Relaxed point defects in Ba2ZrO4 (I4/mmm)

Each is one defect in a periodic cell, named by the atoms that it adds and removes. Nearby atoms may have rearranged, and its site needn't be the most stable one. Unless it was free, the lattice is the bulk crystal's, which may come from another functional.

One interstitial N atom (Ba18NO36Zr9, charge -3), relaxed in r2SCAN:
64
Lattice="-6.2947 -6.2947 -6.7371 -6.2947 6.2947 -6.7371 6.2947 -6.2947 -6.7371" pbc="T T T"
O -6.266 -6.202 -18.087
Ba -2.096 -6.55 -15.579
O -8.392 -4.162 -15.61
O -4.22 -4.186 -15.584
Ba -2.101 -10.464 -15.426
Ba -6.234 -6.159 -15.403
Ba -6.248 -2.156 -15.406
O -2.1 -8.465 -13.476
O -4.413 -6.346 -13.478
O -2.097 -5.382 -13.481
Zr -8.394 -4.167 -13.475
O -6.323 -4.158 -13.474
Zr -3.823 -4.154 -13.481
Zr -0.371 -4.153 -13.482
N -2.096 -3.033 -13.491
O -8.396 -2.058 -13.475
O -4.465 -1.983 -13.481
Ba -6.232 -6.171 -11.554
Ba -6.239 -2.161 -11.55
Ba -2.095 -10.47 -11.528
Ba -2.113 -6.545 -11.379
O -4.21 -4.181 -11.372
O 0.015 -4.172 -11.373
Ba -2.086 -1.792 -11.4
O -8.4 0.08 -11.391
O -0.01 -8.411 -11.342
O -8.389 -4.162 -11.341
O -4.209 0.089 -11.347
O -6.278 -6.197 -8.871
O 2.068 -6.194 -8.867
O -6.288 -2.121 -8.87
O 2.102 -2.117 -8.874
Ba 4.182 -8.069 -8.829
O -2.075 -6.227 -8.824
O -2.127 -2.144 -8.819
O -6.263 2.111 -8.846
Ba -4.158 -4.154 -8.73
Ba -0.041 -4.167 -8.732
Ba -4.252 0.124 -8.666
Ba -4.252 4.129 -8.669
O -4.172 -6.159 -6.75
O -0.017 -2.142 -6.759
Zr -6.251 -6.263 -6.744
Zr -2.1 -6.256 -6.739
Zr 2.056 -6.265 -6.734
O -0.023 -6.168 -6.728
O 4.198 -6.16 -6.74
O -6.26 -4.161 -6.739
O -2.096 -4.168 -6.749
O 2.062 -4.163 -6.736
Zr -6.263 -2.066 -6.734
O -4.182 -2.144 -6.722
Zr -2.099 -2.071 -6.742
Zr 2.063 -2.068 -6.744
O -6.077 -0.05 -6.742
O -2.099 0.023 -6.734
O -4.17 2.135 -6.738
O -6.02 4.315 -6.74
Ba -4.263 0.134 -4.815
Ba -4.247 4.13 -4.811
Ba -4.154 -4.167 -4.749
Ba -0.045 -4.161 -4.748
O -2.081 -2.158 -4.666
O 2.087 -2.116 -4.61

One interstitial N atom (Ba18NO36Zr9, charge -1), loosely relaxed in r2SCAN:
64
Lattice="-6.2947 -6.2947 -6.7371 -6.2947 6.2947 -6.7371 6.2947 -6.2947 -6.7371" pbc="T T T"
O -6.227 -6.228 -18.106
O -4.196 -8.364 -15.608
O -8.382 -4.194 -15.615
O -4.154 -4.177 -15.575
Ba -2.081 -10.476 -15.478
Ba -6.254 -6.257 -15.452
Ba -2.092 -6.267 -15.466
Ba -10.466 -2.092 -15.477
Ba -6.271 -2.098 -15.465
Ba -2.105 -2.106 -15.451
O -2.04 -4.189 -13.632
O -4.207 -2.048 -13.604
Zr -4.181 -8.371 -13.483
O -2.081 -8.385 -13.49
O -4.136 -6.276 -13.499
Zr -8.366 -4.186 -13.485
O -6.279 -4.136 -13.549
O -8.379 -2.084 -13.484
Zr -4.177 -4.181 -13.42
Ba -2.086 -10.458 -11.516
Ba -2.129 -6.214 -11.488
Ba -10.453 -2.091 -11.515
Ba -6.206 -2.13 -11.491
Ba -1.969 -1.985 -11.477
O 0.05 -8.382 -11.382
O 0.075 -4.199 -11.396
O -8.377 0.038 -11.382
O -4.199 0.063 -11.396
N -3.693 -3.737 -11.308
O -4.77 -4.693 -11.226
O -2.052 -6.31 -8.87
O 2.137 -6.21 -8.897
O -6.298 -2.058 -8.87
O -6.193 2.12 -8.899
O -1.982 -2.001 -8.839
Ba -4.172 -4.178 -8.724
Ba 0.022 -4.168 -8.748
Ba -4.169 0.026 -8.748
Zr -6.264 -6.27 -6.762
O -4.17 -6.274 -6.775
Zr -2.069 -6.292 -6.753
O 0.021 -6.257 -6.769
Zr 2.122 -6.283 -6.775
O -6.282 -4.173 -6.776
O -2.079 -4.185 -6.789
O 2.116 -4.168 -6.782
Zr -6.287 -2.073 -6.755
O -4.181 -2.084 -6.796
Zr -2.093 -2.097 -6.771
O -6.271 0.018 -6.759
Zr -6.278 2.118 -6.771
O -4.165 2.116 -6.791
O 4.218 -6.249 -6.728
O 0.017 -2.093 -6.72
O -2.088 0.013 -6.729
O -6.244 4.216 -6.736
Ba -4.181 -4.181 -4.76
Ba 0.031 -4.206 -4.79
Ba -4.199 0.024 -4.791
Ba -0.148 -0.153 -4.728
O -2.138 -2.136 -4.636
O 2.124 -2.132 -4.638
O -2.132 2.115 -4.642
O -0.06 -0.055 -2.102

One interstitial N atom (Ba18NO36Zr9, charge +1, atomic moments summing to 1.5 μB), loosely relaxed in r2SCAN:
64
Lattice="-6.2947 -6.2947 -6.7371 -6.2947 6.2947 -6.7371 6.2947 -6.2947 -6.7371" pbc="T T T"
O -6.194 -6.257 -18.122
O -4.203 -8.369 -15.607
O -8.392 -4.171 -15.595
O -4.206 -4.152 -15.604
Ba -2.098 -10.469 -15.469
Ba -6.3 -6.255 -15.47
Ba -2.098 -6.254 -15.459
Ba -6.162 -2.172 -15.467
Ba -2.097 -2.042 -15.467
Zr -4.201 -8.359 -13.49
O -2.099 -8.348 -13.495
O -4.181 -6.259 -13.505
Zr -8.392 -4.155 -13.486
O -6.289 -4.165 -13.49
Zr -4.197 -4.161 -13.488
O -2.098 -4.165 -13.502
O -4.191 -2.064 -13.477
O -0.004 -2.063 -13.475
O -8.393 -2.045 -13.427
Zr -8.393 0.034 -13.273
Ba -2.098 -6.253 -11.732
Ba -2.097 -10.428 -11.498
Ba -6.311 -6.255 -11.507
Ba -6.258 -2.106 -11.498
Ba -2.097 -2.075 -11.505
O 0.026 -8.376 -11.39
O -8.394 -4.175 -11.371
O -4.2 -4.151 -11.382
O 0.003 -4.155 -11.381
O -4.298 0.033 -11.385
O -8.393 0.059 -11.317
O -2.087 -7.028 -9.181
N -2.111 -5.77 -9.005
O 2.153 -6.271 -8.86
O -6.288 -2.075 -8.871
O -2.1 -2.069 -8.862
O -6.281 2.148 -8.867
Ba 0.102 -4.052 -8.724
Ba -4.303 -4.048 -8.725
Ba -4.19 0.04 -8.734
Ba -4.322 4.127 -8.728
O -4.149 -6.265 -6.878
O -0.047 -6.266 -6.882
Zr -6.291 -2.064 -6.754
O -4.198 -2.05 -6.761
O 0.002 -2.05 -6.762
O -6.309 0.036 -6.77
Zr -6.293 2.135 -6.752
O -4.201 2.131 -6.752
Zr -6.291 -6.257 -6.747
Zr 2.094 -6.257 -6.748
O 4.196 -6.254 -6.693
O -6.292 -4.161 -6.749
O -2.097 -4.172 -6.698
O 2.095 -4.161 -6.749
Zr -2.098 -2.058 -6.746
O -2.099 0.038 -6.75
Ba -4.228 -4.12 -4.763
Ba 0.033 -4.122 -4.763
Ba -4.178 0.039 -4.768
Ba -4.234 4.188 -4.76
O 2.069 -2.083 -4.651
O -2.098 -2.048 -4.636
O -0.052 0.023 -2.122

One interstitial N atom (Ba18NO36Zr9, charge +3), loosely relaxed in r2SCAN:
64
Lattice="-6.2947 -6.2947 -6.7371 -6.2947 6.2947 -6.7371 6.2947 -6.2947 -6.7371" pbc="T T T"
O -6.246 -6.337 -18.101
O -8.211 -4.225 -15.564
O -4.255 -4.16 -15.6
Ba -2.07 -6.369 -15.469
Ba -6.26 -2.135 -15.458
Ba -2.074 -2.046 -15.471
Zr -4.167 -4.214 -13.656
O -8.382 -2.025 -13.652
O -2.112 -8.46 -13.568
Zr -0.013 -8.408 -13.472
Zr -8.38 -4.193 -13.476
O -0.018 -2.111 -13.485
Zr -4.222 -0.019 -13.48
O -0.045 -10.509 -13.373
O -4.182 -6.284 -13.415
O -2.111 -4.256 -13.428
O -2.121 -0.013 -13.441
Zr -0.03 -0.031 -13.445
O -4.196 -2.165 -13.34
Zr -8.407 0.025 -13.287
O -6.202 -4.206 -13.228
Ba -2.048 -6.606 -11.74
Ba -6.323 -2.081 -11.488
Ba -2.02 -1.975 -11.494
O -4.145 -8.433 -11.378
O -0.067 -8.389 -11.359
O 0.176 -4.22 -11.403
O -8.437 -4.05 -11.38
O -4.323 0.019 -11.387
O -8.338 -0.047 -11.343
O -3.426 -4.363 -10.875
N -2.347 -4.388 -10.151
O -2.288 -5.436 -9.388
O 2.059 -2.059 -8.852
O -6.278 2.142 -8.855
O 2.14 -6.407 -8.841
O -6.339 -6.248 -8.834
O -6.285 -2.151 -8.849
O -2.13 -1.959 -8.819
Ba 4.171 -4.233 -8.732
Ba 0.1 -4.117 -8.733
Ba -4.193 -0.012 -8.723
Ba -0.046 -0.032 -8.719
Ba -4.277 4.146 -8.707
Ba -4.502 -4.138 -8.467
O -0.077 -6.29 -6.94
O -4.172 -6.294 -6.842
O 2.073 -4.222 -6.781
Zr 2.069 -2.135 -6.767
O -6.321 -0.029 -6.792
Zr -6.297 2.079 -6.752
O -4.169 2.095 -6.821
O -2.157 -4.212 -6.748
O -4.223 -2.124 -6.677
Zr -2.117 -2.1 -6.726
O -0.012 -2.123 -6.731
O -2.086 0.016 -6.669
Ba -0.049 -0.084 -4.758
Ba -4.196 0.013 -4.755
Ba -4.224 4.128 -4.761
Ba -4.26 -4.158 -4.734
Ba 0.039 -4.164 -4.74
Ba 4.173 -4.226 -4.743
O -2.051 -2.092 -4.622

One interstitial N atom (Ba18NO36Zr9, charge -2, atomic moments summing to 0.8 μB), loosely relaxed in r2SCAN:
64
Lattice="-6.2947 -6.2947 -6.7371 -6.2947 6.2947 -6.7371 6.2947 -6.2947 -6.7371" pbc="T T T"
O -6.287 -6.228 -18.09
O -4.181 -8.392 -15.603
Ba -2.096 -6.485 -15.558
O -8.391 -4.165 -15.607
O -4.263 -4.183 -15.589
Ba -2.099 -10.464 -15.426
Ba -6.258 -6.187 -15.419
Ba -6.264 -2.133 -15.418
Zr -4.229 -8.358 -13.478
O -2.099 -8.411 -13.477
O -4.397 -6.322 -13.478
O -2.098 -5.214 -13.481
Zr -8.392 -4.165 -13.477
O -6.307 -4.152 -13.476
Zr -3.972 -4.161 -13.48
Zr -0.223 -4.161 -13.482
N -2.098 -3.183 -13.482
O -8.394 -2.058 -13.476
O -4.412 -2.005 -13.479
Ba -2.098 -10.466 -11.529
Ba -6.259 -6.195 -11.536
Ba -6.259 -2.139 -11.538
O -4.193 -8.39 -11.351
Ba -2.105 -6.486 -11.398
O -4.257 -4.184 -11.368
O 0.062 -4.177 -11.369
Ba -2.094 -1.836 -11.378
O -8.398 0.075 -11.386
O -4.196 0.066 -11.352
O -0.016 -8.392 -11.35
O -8.391 -4.165 -11.347
O -6.293 -6.227 -8.866
O 2.091 -6.225 -8.864
O -6.301 -2.099 -8.866
O -6.226 2.114 -8.854
Ba 4.192 -8.125 -8.844
O -2.085 -6.227 -8.83
O -2.115 -2.132 -8.826
Ba -4.17 -4.158 -8.724
Ba -0.03 -4.166 -8.726
Ba -4.233 0.103 -8.682
Ba -4.23 4.156 -8.68
O -0.014 -2.136 -6.752
Zr -6.262 -6.266 -6.742
Zr -2.099 -6.255 -6.739
Zr 2.066 -6.266 -6.737
O -4.181 -6.184 -6.747
O -0.015 -6.186 -6.733
O 4.197 -6.218 -6.74
O -6.284 -4.163 -6.739
O -2.098 -4.168 -6.745
O 2.086 -4.163 -6.738
Zr -6.264 -2.062 -6.737
O -4.185 -2.137 -6.73
Zr -2.099 -2.074 -6.741
O -6.094 -0.026 -6.739
O -2.099 0.024 -6.739
O -4.183 2.142 -6.738
O -6.078 4.29 -6.742
Ba -4.166 -4.166 -4.755
Ba -0.032 -4.161 -4.757
Ba -4.232 0.104 -4.798
Ba -4.228 4.158 -4.8
O -2.087 -2.137 -4.656

One interstitial N atom (Ba18NO36Zr9, charge +2, atomic moments summing to 0.8 μB), loosely relaxed in r2SCAN:
64
Lattice="-6.2947 -6.2947 -6.7371 -6.2947 6.2947 -6.7371 6.2947 -6.2947 -6.7371" pbc="T T T"
O -6.261 -6.324 -18.077
O -8.172 -4.218 -15.566
O -4.211 -4.135 -15.568
Ba -2.054 -6.346 -15.479
Ba -6.246 -2.126 -15.454
Ba -2.056 -2.057 -15.461
O -8.38 -2.006 -13.667
O -2.101 -8.469 -13.583
Zr -4.142 -4.224 -13.606
Zr -0.004 -8.4 -13.474
O -4.163 -6.303 -13.481
Zr -8.362 -4.171 -13.477
O -0.007 -2.102 -13.472
Zr -4.222 -0.021 -13.477
O -0.052 -10.498 -13.364
O -2.078 -4.241 -13.41
O -2.128 -0.015 -13.402
Zr -0.039 -0.024 -13.413
O -4.187 -2.164 -13.309
Zr -8.412 0.049 -13.321
O -6.19 -4.203 -13.236
Ba -2.022 -6.569 -11.758
Ba -6.313 -2.076 -11.49
Ba -2.039 -2.097 -11.457
O -0.027 -8.389 -11.36
O 0.25 -4.182 -11.412
O -8.424 -4.002 -11.379
O -8.313 -0.021 -11.368
O -4.36 0.049 -11.384
O -3.704 -4.561 -10.935
N -2.546 -4.572 -10.172
O -2.483 -5.691 -9.36
O 2.065 -2.086 -8.875
O -6.279 2.155 -8.857
O 2.171 -6.445 -8.839
Ba -0.026 -4.137 -8.764
O -6.281 -2.118 -8.849
O -2.078 -1.866 -8.799
Ba 4.166 -4.236 -8.736
Ba -4.17 0.005 -8.729
Ba -0.031 -0.025 -8.715
Ba -4.259 4.225 -8.727
Ba -4.462 -4.12 -8.458
O -0.074 -6.281 -6.964
O -4.141 2.118 -6.861
O -4.186 -6.275 -6.779
O -2.141 -4.181 -6.754
O 2.072 -4.231 -6.814
Zr 2.072 -2.146 -6.8
O -6.286 -0.014 -6.802
Zr -6.259 2.094 -6.753
O -4.208 -2.094 -6.673
Zr -2.101 -2.061 -6.72
O -0.002 -2.114 -6.735
O -2.074 0.049 -6.622
Ba -4.214 4.15 -4.76
Ba 4.167 -4.223 -4.74
Ba -4.239 -4.144 -4.726
Ba 0.036 -4.144 -4.747
O 2.138 -2.165 -4.666
Ba 0.027 -0.066 -4.743
Ba -4.185 0.031 -4.747
O -2.044 -2.08 -4.613
O -0.066 0.031 -2.072
